Relaxed crystal structures

Sc4As3Se (Cmmm), relaxed in r2SCAN:
{"group": "Cmmm", "cell": {"a": 7.749, "b": 10.932, "c": 3.865}, "sites": [["Sc", "4g", 0.2578, 0, 0], ["Sc", "4j", 0, 0.2533, 0.5], ["As", "2c", 0.5, 0, 0.5], ["As", "4e", 0.25, 0.25, 0], ["Se", "2d", 0, 0, 0.5]]}

Sc4As3Se (Cmmm), relaxed in PBEsol:
{"group": "Cmmm", "cell": {"a": 7.652, "b": 10.808, "c": 3.823}, "sites": [["Sc", "4g", 0.2566, 0, 0], ["Sc", "4j", 0, 0.2527, 0.5], ["As", "2c", 0.5, 0, 0.5], ["As", "4e", 0.25, 0.25, 0], ["Se", "2d", 0, 0, 0.5]]}

Sc4S3 (Cmmm), relaxed in r2SCAN:
{"group": "Cmmm", "cell": {"a": 7.232, "b": 10.189, "c": 3.638}, "sites": [["Sc", "4g", 0.2498, 0, 0], ["Sc", "4j", 0, 0.2501, 0.5], ["S", "2c", 0.5, 0, 0.5], ["S", "4e", 0.25, 0.25, 0]]}

Sc5AsS4 (C2/m), relaxed in r2SCAN:
{"group": "C2/m", "cell": {"a": 12.337, "b": 3.726, "c": 9.111, "beta": 119.37}, "sites": [["Sc", "2c", 0, 0, 0.5], ["Sc", "4i", 0.2003, 0, 0.3039], ["Sc", "4i", 0.3987, 0, 0.1023], ["As", "2a", 0, 0, 0], ["S", "4i", 0.2004, 0, 0.7972], ["S", "4i", 0.4009, 0, 0.5987]]}

Sc5SnS4 (C2/m), relaxed in r2SCAN:
{"group": "C2/m", "cell": {"a": 12.567, "b": 3.741, "c": 9.371, "beta": 119.5}, "sites": [["Sc", "2c", 0, 0, 0.5], ["Sc", "4i", 0.2059, 0, 0.3167], ["Sc", "4i", 0.3934, 0, 0.117], ["Sn", "2a", 0, 0, 0], ["S", "4i", 0.2025, 0, 0.7911], ["S", "4i", 0.4031, 0, 0.5986]]}

Sc2SiS (R-3m), relaxed in r2SCAN:
{"group": "R-3m", "cell": {"a": 3.747, "c": 18.954}, "sites": [["Sc", "6c", 0, 0, 0.2502], ["Si", "3a", 0, 0, 0], ["S", "3b", 0, 0, 0.5]]}
